Relaxed structures from a DFT study of interstitial H in amorphous In-Ga-Zn oxide (In:Ga:Zn = 4:2:3)

They can include metastable forms and reference structures, such as a clean host or a free molecule. Learned potentials proposed many of the starting structures, and made any amorphous part.

A periodic cell (Ga16HIn32O96Zn24, charge -1), relaxed in r2SCAN:
169
Lattice="13.0345 0 0 0 13.0345 0 0 0 13.0345" pbc="T T T"
O 5.122 5.767 0.038
In 11.68 2.72 0.083
In 12.537 6.463 0.054
O 12.805 4.443 0.292
O 10.782 7.739 0.25
In 8.205 4.241 0.363
O 0.115 1.237 0.623
O 5.762 0.276 0.793
O 7.654 8.482 0.83
In 3.222 5.546 0.909
Zn 9.102 7.089 0.944
O 8.157 11.47 0.891
O 6.341 3.369 0.995
Zn 1.719 8.482 1.277
In 12.021 12.497 1.339
O 8.358 1.229 1.53
O 4.818 9.98 1.484
O 3.054 0.909 1.649
Ga 6.611 1.644 1.641
Zn 11.441 9.012 1.596
O 12.504 10.546 1.681
In 6.195 11.475 1.742
O 12.981 7.606 1.826
Ga 1.312 1.171 2.024
O 8.656 5.488 2.049
O 11.144 2.92 2.135
O 2.944 7.199 2.176
O 2.145 10.054 2.267
O 3.468 4.177 2.427
Zn 5.31 3.92 2.588
Zn 9.205 11.252 2.632
Zn 7.797 8.877 2.761
O 9.879 9.309 2.786
O 0.512 12.738 2.908
In 9.761 1.63 2.967
O 10.507 12.643 3.014
O 5.693 1.928 3.234
Ga 0.778 10.862 3.151
Zn 4.137 0.7 3.304
O 1.048 2.442 3.304
Zn 12.436 3.575 3.32
Zn 3.787 10.349 3.257
O 7.427 10.682 3.309
O 4.99 11.978 3.501
Ga 7.872 5.613 3.698
In 0.15 6.934 3.771
Ga 3.336 7.533 3.922
O 6.269 4.767 4.042
O 7.604 7.444 3.997
O 0.573 4.951 4.09
O 8.441 2.759 4.235
In 2.508 3.936 4.221
O 12.787 9.84 4.402
O 4.455 8.867 4.459
In 10.806 9.199 4.683
O 2.214 11.027 4.698
Zn 1.051 1.143 4.819
O 10.917 1.789 4.784
O 11.384 7.216 4.752
O 1.662 7.826 4.808
Zn 6.412 11.455 4.832
O 3.031 0.927 4.878
O 3.408 5.946 4.889
In 6.438 2.613 5.093
O 11.255 4.473 5.291
O 8.769 5.333 5.293
In 11.146 12.786 5.269
Ga 9.851 3.244 5.352
O 4.241 3.338 5.415
O 10.179 10.943 5.454
H 7.81 12.203 5.457
Zn 3.361 12.204 5.646
Ga 7.576 7.906 5.785
O 0.044 0 5.924
O 1.452 2.981 5.92
In 5.122 5.304 5.887
Ga 10.359 6.156 5.883
In 1.303 9.606 5.869
O 7.075 9.649 6.067
O 5.027 11.436 6.348
O 6.758 1.039 6.396
In 0.015 4.366 6.372
O 9.371 7.912 6.385
In 5.019 9.238 6.532
Zn 2.462 6.753 6.598
O 6.098 7.124 6.635
In 3.171 2.117 6.837
O 6.463 3.909 6.805
In 8.559 11.095 6.784
O 2.969 8.705 7.013
O 9.264 3.152 7.1
O 10.167 0.048 7.194
Zn 8.147 4.949 7.193
O 0.748 6.097 7.191
O 2.927 0.031 7.479
O 3.859 5.692 7.619
O 0.493 10.486 7.558
In 8.438 1.258 7.695
O 10.101 5.644 7.656
In 0.986 12.461 7.71
In 5.538 12.933 7.761
O 4.792 1.953 8.229
Ga 9.874 8.236 8.219
O 12.276 3.842 8.278
O 11.698 8.074 8.324
O 7.638 12.342 8.34
O 9.234 9.977 8.386
Ga 10.445 3.877 8.493
Ga 6.046 3.409 8.622
O 5.131 9.374 8.737
Ga 11.115 0.417 8.777
O 2.261 2.81 8.773
O 7.093 5.216 8.816
O 12.925 0.657 8.95
Zn 2.893 4.677 8.988
In 5.319 6.402 9.044
Zn 12.846 9.492 9.026
In 12.943 6.473 9.11
In 3.029 9.001 9.094
O 10.159 1.917 9.208
Zn 0.369 2.581 9.249
O 7.253 2.136 9.265
O 1.185 8.15 9.631
O 4.786 4.282 9.809
O 5.059 12.547 9.756
Zn 3.647 1.939 9.894
O 9.374 7.602 9.883
O 2.3 10.823 9.891
O 10.678 12.12 9.93
In 8.713 11.382 9.971
O 9.693 4.332 10.084
O 1.429 5.279 10.085
O 3.741 7.274 10.058
Ga 6.041 9.198 10.319
In 8.326 5.857 10.401
O 6.616 7.383 10.45
Ga 3.456 12.072 10.493
Zn 6.379 0.692 10.642
In 8.807 2.494 10.774
O 12.316 9.854 10.866
O 2.587 0.65 11.046
O 7.251 10.366 10.986
O 12.084 6.698 11.06
Zn 2.155 7.169 11.115
O 8.178 0.38 11.207
O 0.051 2.527 11.235
In 10.807 8.372 11.183
O 4.988 1.843 11.445
O 7.296 3.899 11.496
Ga 11.388 11.487 11.531
Zn 0.685 0.715 11.63
Zn 1.099 10.363 11.562
O 9.89 10.239 11.723
In 1.269 4.177 11.835
In 5.232 3.914 11.938
O 5.117 8.969 11.934
O 0.122 11.985 12.046
O 3.848 11.667 12.271
O 8.206 6.2 12.48
O 2.267 9.138 12.513
O 3.161 3.817 12.564
In 6.308 7.359 12.622
O 9.692 2.927 12.654
O 1.641 6.317 12.748
Zn 8.206 9.994 12.687
O 10.718 12.806 12.811
In 3.928 0.685 12.856
Ga 3.914 9.941 12.939
Zn 8.804 0.055 13.019

A periodic cell (Ga16HIn32O96Zn24, charge -1), relaxed in HSE06:
169
Lattice="13.0345 0 0 0 13.0345 0 0 0 13.0345" pbc="T T T"
O 5.126 5.765 0.024
In 11.679 2.751 0.1
In 12.558 6.474 0.056
O 10.8 7.725 0.246
O 12.803 4.46 0.262
In 8.197 4.23 0.353
O 0.076 1.241 0.631
O 5.749 0.285 0.838
O 7.667 8.457 0.812
In 3.237 5.555 0.911
Zn 9.111 7.063 0.91
O 8.13 11.463 0.885
O 6.346 3.373 1.013
Zn 1.74 8.477 1.296
In 12.008 12.493 1.354
O 8.356 1.235 1.537
O 4.817 9.999 1.479
O 3.037 0.918 1.624
Zn 11.45 9.006 1.595
Ga 6.614 1.655 1.66
O 12.495 10.553 1.7
O 12.985 7.593 1.842
In 6.188 11.479 1.753
Ga 1.3 1.179 2.009
O 8.64 5.478 2.033
O 11.138 2.938 2.141
O 2.976 7.199 2.184
O 2.139 10.043 2.3
O 3.469 4.206 2.441
Zn 5.308 3.921 2.606
Zn 9.195 11.262 2.62
Zn 7.81 8.876 2.744
O 9.893 9.327 2.788
O 0.517 12.739 2.887
In 9.754 1.652 2.964
O 10.489 12.663 3.018
O 5.695 1.937 3.25
Ga 0.777 10.869 3.157
Zn 4.135 0.703 3.284
O 1.047 2.449 3.291
Zn 12.432 3.575 3.342
Zn 3.789 10.35 3.26
O 7.422 10.678 3.3
O 4.988 11.979 3.507
Ga 7.874 5.614 3.69
In 0.136 6.934 3.788
Ga 3.326 7.532 3.935
O 7.634 7.446 3.992
O 6.269 4.784 4.052
O 0.575 4.963 4.085
O 8.43 2.766 4.23
In 2.502 3.952 4.222
O 12.801 9.848 4.415
O 4.435 8.87 4.478
In 10.831 9.23 4.664
O 2.206 11.047 4.716
Zn 1.065 1.143 4.799
O 10.883 1.804 4.78
O 11.381 7.244 4.773
O 1.648 7.823 4.813
Zn 6.405 11.432 4.835
O 3.037 0.936 4.866
O 3.403 5.954 4.91
In 6.441 2.622 5.1
Ga 9.834 3.274 5.345
O 11.267 4.48 5.296
O 8.79 5.312 5.272
In 11.106 12.812 5.269
O 4.232 3.352 5.418
O 10.192 10.945 5.47
H 7.817 12.202 5.47
Zn 3.368 12.218 5.653
Ga 7.572 7.91 5.776
O 0.007 0.019 5.88
O 1.454 2.997 5.91
In 5.117 5.309 5.892
Ga 10.354 6.163 5.884
In 1.325 9.61 5.863
O 7.068 9.649 6.066
O 6.774 1.054 6.399
In 0.008 4.354 6.393
O 9.348 7.887 6.409
O 5.025 11.442 6.369
In 5.022 9.232 6.539
Zn 2.46 6.745 6.614
O 6.095 7.126 6.601
In 3.163 2.12 6.824
O 6.455 3.916 6.804
In 8.558 11.089 6.778
O 2.974 8.699 7.018
O 9.26 3.146 7.093
O 10.157 0.054 7.197
Zn 8.147 4.945 7.192
O 0.752 6.068 7.222
O 2.869 0.055 7.456
O 0.525 10.495 7.55
O 10.1 5.624 7.646
O 3.871 5.691 7.636
In 0.939 12.484 7.646
In 8.44 1.262 7.697
In 5.571 12.939 7.752
O 4.785 1.946 8.204
Ga 9.878 8.237 8.22
O 12.258 3.779 8.257
O 11.701 8.073 8.338
O 7.649 12.341 8.338
O 9.234 9.976 8.373
Ga 10.438 3.865 8.484
Ga 6.038 3.398 8.612
O 5.136 9.374 8.737
Ga 11.091 0.412 8.787
O 2.262 2.801 8.768
O 7.087 5.219 8.818
O 12.898 0.64 8.922
Zn 2.886 4.66 8.987
Zn 12.858 9.501 9.012
In 5.308 6.366 9.081
In 12.973 6.506 9.128
In 3.046 8.996 9.089
O 10.129 1.907 9.21
O 7.245 2.135 9.255
Zn 0.368 2.557 9.252
O 1.205 8.162 9.632
O 5.046 12.582 9.731
O 4.791 4.268 9.812
Zn 3.643 1.901 9.877
O 9.392 7.596 9.884
O 2.342 10.788 9.922
O 10.654 12.122 9.945
In 8.713 11.362 9.955
O 9.672 4.322 10.068
O 1.434 5.284 10.095
O 3.755 7.287 10.066
Ga 6.043 9.179 10.315
In 8.337 5.859 10.381
O 6.618 7.371 10.447
Ga 3.472 12.063 10.492
Zn 6.374 0.711 10.636
In 8.797 2.494 10.776
O 12.316 9.854 10.854
O 7.26 10.351 10.961
O 2.593 0.625 11.058
O 12.111 6.715 11.066
Zn 2.171 7.179 11.128
O 8.166 0.404 11.221
O 0.08 2.529 11.243
In 10.823 8.367 11.179
O 4.97 1.839 11.459
O 7.282 3.864 11.511
Ga 11.381 11.473 11.534
Zn 0.69 0.711 11.649
Zn 1.103 10.361 11.554
O 9.894 10.211 11.714
In 1.276 4.184 11.834
In 5.225 3.902 11.942
O 5.145 8.958 11.943
O 0.112 11.981 12.037
O 3.902 11.662 12.258
O 8.203 6.173 12.455
O 2.28 9.153 12.533
O 9.705 2.945 12.644
O 3.16 3.849 12.564
In 6.321 7.34 12.612
Zn 8.204 9.994 12.675
O 1.653 6.328 12.763
O 10.704 12.745 12.838
In 3.941 0.661 12.858
Ga 3.935 9.937 12.928
Zn 8.797 0.051 13.022

A periodic cell (Ga16HIn32O96Zn24, charge -1), relaxed in r2SCAN:
169
Lattice="13.0345 0 0 0 13.0345 0 0 0 13.0345" pbc="T T T"
Zn 8.878 0.088 0.01
In 12.533 6.334 0.276
In 8.232 4.171 0.385
O 12.862 4.255 0.371
O 10.787 7.702 0.396
O 0.317 1.163 0.489
O 5.801 0.278 0.752
O 7.689 8.494 0.779
In 3.269 5.56 0.928
O 8.183 11.513 0.902
O 6.323 3.355 0.998
Zn 9.092 7.034 0.98
Zn 1.754 8.586 1.313
O 4.814 9.994 1.443
In 11.998 12.711 1.445
O 8.399 1.327 1.538
O 3.146 0.921 1.629
Ga 6.626 1.629 1.636
Zn 11.475 9.113 1.592
O 12.422 10.731 1.727
In 6.189 11.494 1.708
O 0.023 7.782 1.796
Ga 1.407 1.245 1.957
O 11.379 2.51 1.987
O 8.698 5.402 2.072
O 3.005 7.274 2.14
O 2.077 10.234 2.197
H 11.993 5.457 2.421
O 3.492 4.253 2.484
Zn 12.663 3.846 2.619
Zn 5.305 3.88 2.61
Zn 7.841 8.977 2.677
Zn 9.219 11.343 2.676
O 9.869 9.408 2.751
In 9.793 1.753 3.011
O 0.545 12.9 2.965
O 1.108 2.59 3.148
O 10.489 12.745 3.062
Zn 3.709 10.372 3.195
Ga 0.733 10.998 3.177
Zn 4.152 0.714 3.314
O 5.751 1.901 3.258
O 7.422 10.781 3.325
O 4.926 11.962 3.435
Ga 7.817 5.628 3.655
In 0.013 6.804 3.65
O 7.423 7.479 3.745
Ga 3.266 7.564 3.918
O 6.261 4.729 4.054
O 8.527 2.979 4.274
In 2.512 3.946 4.265
O 0.63 4.952 4.284
O 4.369 8.929 4.452
O 12.649 10.167 4.499
Zn 0.988 1.221 4.719
O 1.524 7.838 4.704
In 10.737 9.326 4.666
O 2.169 11.012 4.696
Zn 6.174 11.162 4.747
O 3.003 0.919 4.843
O 11.465 7.37 4.841
O 10.908 1.836 4.866
O 3.417 6.01 4.927
In 6.513 2.608 5.1
O 9.879 11.125 5.309
In 11.158 12.799 5.27
O 4.245 3.346 5.434
O 8.558 5.751 5.354
Ga 9.941 3.287 5.45
O 11.094 4.712 5.556
Ga 7.581 7.861 5.553
Zn 3.312 12.188 5.634
In 1.208 9.586 5.828
O 0.051 0.035 5.897
O 1.411 2.905 5.907
In 5.143 5.308 5.904
Ga 10.25 6.419 5.869
O 7.01 9.673 5.933
O 9.347 8.305 6.067
O 6.944 0.868 6.232
In 13.031 4.376 6.296
O 4.997 11.398 6.319
Zn 2.45 6.765 6.545
O 6.109 7.168 6.459
In 4.989 9.118 6.536
In 3.164 2.049 6.792
O 6.516 3.873 6.796
In 8.619 10.671 6.865
O 2.901 8.674 7
O 10.294 0.074 7.221
O 9.27 3.216 7.18
Zn 8.106 5.057 7.239
O 1.012 5.827 7.426
O 2.923 13.009 7.46
In 8.517 1.142 7.639
O 0.413 10.446 7.553
O 3.923 5.703 7.655
O 9.734 6.194 7.669
In 0.98 12.418 7.653
In 5.626 12.871 7.689
O 4.863 1.857 8.119
O 12.24 3.789 8.217
O 7.763 12.139 8.199
Ga 9.915 7.928 8.417
O 11.766 7.915 8.405
O 9.312 9.709 8.521
Ga 6.101 3.318 8.601
Ga 10.486 3.582 8.595
Zn 2.534 4.744 8.624
O 2.291 2.799 8.672
O 5.134 9.31 8.712
Ga 11.207 0.347 8.811
O 7.026 5.124 8.883
O 13 0.624 8.964
Zn 12.824 9.438 9.041
In 3.043 8.926 9.09
O 7.311 2.001 9.192
Zn 0.423 2.577 9.195
O 10.207 1.814 9.291
In 5.182 6.154 9.306
In 13.003 6.434 9.289
O 1.202 8.148 9.723
O 5.169 12.433 9.677
Zn 3.734 2.083 9.847
O 4.79 4.046 9.843
O 2.368 10.79 9.838
O 10.733 12.037 9.924
O 9.666 4.284 10.022
In 8.793 11.285 9.978
O 1.388 5.133 10.114
O 3.69 7.242 10.173
O 9.437 7.518 10.167
Ga 6.073 9.125 10.277
Ga 3.515 12.081 10.384
In 8.302 5.788 10.455
O 6.601 7.301 10.461
Zn 6.406 0.56 10.651
In 8.762 2.424 10.779
O 2.681 0.675 10.923
O 12.33 9.803 10.89
O 7.309 10.282 10.948
O 8.216 0.296 11.204
O 0.079 2.497 11.166
O 12.17 6.661 11.265
Zn 2.151 7.301 11.313
O 5.074 1.764 11.423
In 10.883 8.341 11.374
Zn 0.793 0.677 11.513
O 7.315 3.836 11.504
Zn 1.15 10.338 11.472
Ga 11.457 11.493 11.564
O 9.965 10.282 11.832
In 1.333 4.115 11.889
O 5.158 8.964 11.904
O 0.196 11.965 11.895
In 5.254 3.824 11.99
O 3.876 11.671 12.186
O 8.169 6.127 12.541
O 2.305 9.117 12.492
O 9.724 2.922 12.593
O 3.209 3.71 12.642
In 6.323 7.352 12.639
Zn 8.236 10.021 12.693
In 3.941 0.673 12.806
O 1.638 6.204 12.803
O 10.822 12.984 12.779
In 11.717 2.509 12.926
Ga 3.956 9.957 12.873
O 5.114 5.754 13.002

A periodic cell (Ga16HIn32O96Zn24, charge -1), relaxed in HSE06:
169
Lattice="13.0345 0 0 0 13.0345 0 0 0 13.0345" pbc="T T T"
Zn 8.855 0.069 0.007
In 12.579 6.359 0.29
In 8.237 4.158 0.38
O 12.906 4.3 0.365
O 10.807 7.686 0.4
O 0.226 1.176 0.526
O 5.781 0.291 0.803
O 7.7 8.47 0.755
In 3.289 5.567 0.935
O 8.147 11.49 0.887
O 6.336 3.356 1.011
Zn 9.102 7.011 0.952
Zn 1.783 8.596 1.34
O 4.828 10.007 1.44
In 11.994 12.655 1.423
O 8.398 1.315 1.549
O 3.104 0.929 1.605
Zn 11.482 9.095 1.604
Ga 6.632 1.639 1.657
O 12.437 10.705 1.744
In 6.183 11.503 1.721
O 0.05 7.785 1.808
Ga 1.369 1.242 1.96
O 11.308 2.676 2.001
O 8.681 5.392 2.057
O 3.033 7.274 2.152
O 2.084 10.242 2.224
H 12.02 5.527 2.419
O 3.485 4.271 2.496
Zn 5.295 3.873 2.622
Zn 7.844 8.985 2.649
Zn 12.659 3.879 2.696
O 9.87 9.429 2.743
Zn 9.209 11.358 2.652
O 0.53 12.888 2.947
In 9.8 1.77 2.997
O 10.486 12.764 3.044
O 1.101 2.588 3.156
Zn 3.717 10.373 3.2
Ga 0.735 10.996 3.196
Zn 4.136 0.719 3.29
O 5.748 1.907 3.274
O 7.419 10.789 3.321
O 4.92 11.968 3.438
Ga 7.801 5.632 3.635
In 0.015 6.817 3.667
O 7.402 7.477 3.706
Ga 3.268 7.558 3.931
O 6.258 4.727 4.058
O 8.523 2.96 4.279
In 2.506 3.949 4.271
O 0.626 4.96 4.298
O 4.355 8.933 4.467
O 12.664 10.129 4.5
In 10.74 9.344 4.644
Zn 0.995 1.228 4.724
O 1.529 7.833 4.718
O 2.154 11.023 4.722
Zn 6.163 11.17 4.746
O 3.004 0.927 4.836
O 10.897 1.853 4.847
O 11.463 7.386 4.834
O 3.416 6.009 4.94
In 6.523 2.613 5.103
O 8.56 5.741 5.323
O 9.906 11.134 5.335
In 11.124 12.836 5.269
Ga 9.934 3.3 5.445
O 4.229 3.354 5.44
Ga 7.554 7.872 5.505
O 11.09 4.722 5.57
Zn 3.312 12.2 5.64
Ga 10.23 6.441 5.836
In 1.218 9.585 5.831
O 0.019 0.037 5.865
O 1.413 2.921 5.91
In 5.136 5.303 5.904
O 6.983 9.677 5.922
O 9.314 8.333 5.965
O 6.948 0.883 6.243
In 13.022 4.376 6.31
O 4.996 11.414 6.333
O 6.1 7.168 6.419
In 4.985 9.114 6.536
Zn 2.45 6.757 6.555
In 3.16 2.048 6.787
O 6.507 3.875 6.791
In 8.618 10.615 6.835
O 2.906 8.668 7.007
O 10.298 0.121 7.22
O 9.269 3.211 7.175
Zn 8.101 5.066 7.226
O 1.003 5.823 7.435
O 2.869 13.026 7.443
In 8.515 1.135 7.638
O 9.703 6.249 7.628
O 0.446 10.453 7.558
In 0.937 12.441 7.611
O 3.932 5.691 7.665
In 5.651 12.873 7.683
O 4.862 1.847 8.106
O 12.228 3.725 8.189
O 7.791 12.105 8.168
Ga 9.937 7.901 8.464
O 11.782 7.905 8.456
O 9.307 9.662 8.489
Ga 6.102 3.308 8.591
Ga 10.483 3.546 8.592
Zn 2.522 4.726 8.607
O 2.297 2.782 8.67
O 5.141 9.297 8.704
Ga 11.19 0.343 8.823
O 7.024 5.123 8.878
O 12.98 0.614 8.955
Zn 12.842 9.446 9.046
In 3.059 8.927 9.083
O 7.313 1.996 9.177
Zn 0.427 2.572 9.215
O 10.193 1.802 9.31
In 5.176 6.125 9.32
In 0.017 6.464 9.325
O 1.23 8.165 9.741
O 5.163 12.458 9.657
Zn 3.734 2.061 9.843
O 4.811 4.032 9.851
O 2.411 10.763 9.878
In 8.8 11.225 9.935
O 10.712 12.016 9.912
O 9.654 4.274 9.998
O 1.363 5.088 10.092
O 3.704 7.247 10.163
O 9.458 7.482 10.197
Ga 6.07 9.097 10.271
In 8.298 5.767 10.449
Ga 3.529 12.082 10.393
O 6.598 7.279 10.46
Zn 6.401 0.573 10.645
In 8.761 2.419 10.783
O 12.335 9.799 10.899
O 7.305 10.269 10.91
O 2.678 0.656 10.951
O 8.2 0.331 11.218
O 0.099 2.511 11.199
O 12.211 6.675 11.288
O 5.06 1.76 11.442
Zn 2.208 7.373 11.355
In 10.906 8.32 11.385
Zn 0.776 0.684 11.539
O 7.314 3.809 11.514
Zn 1.155 10.357 11.478
Ga 11.436 11.467 11.557
O 9.95 10.23 11.784
In 1.357 4.141 11.889
O 5.177 8.946 11.909
O 0.174 11.97 11.902
In 5.259 3.814 11.996
O 3.932 11.674 12.184
O 8.169 6.098 12.525
O 2.327 9.145 12.515
O 9.742 2.93 12.582
O 3.221 3.741 12.641
In 6.338 7.33 12.631
Zn 8.226 10.011 12.666
In 3.949 0.658 12.817
O 1.681 6.225 12.799
O 10.781 12.853 12.803
Ga 3.989 9.961 12.868
In 11.732 2.607 12.97
O 5.127 5.749 13.004
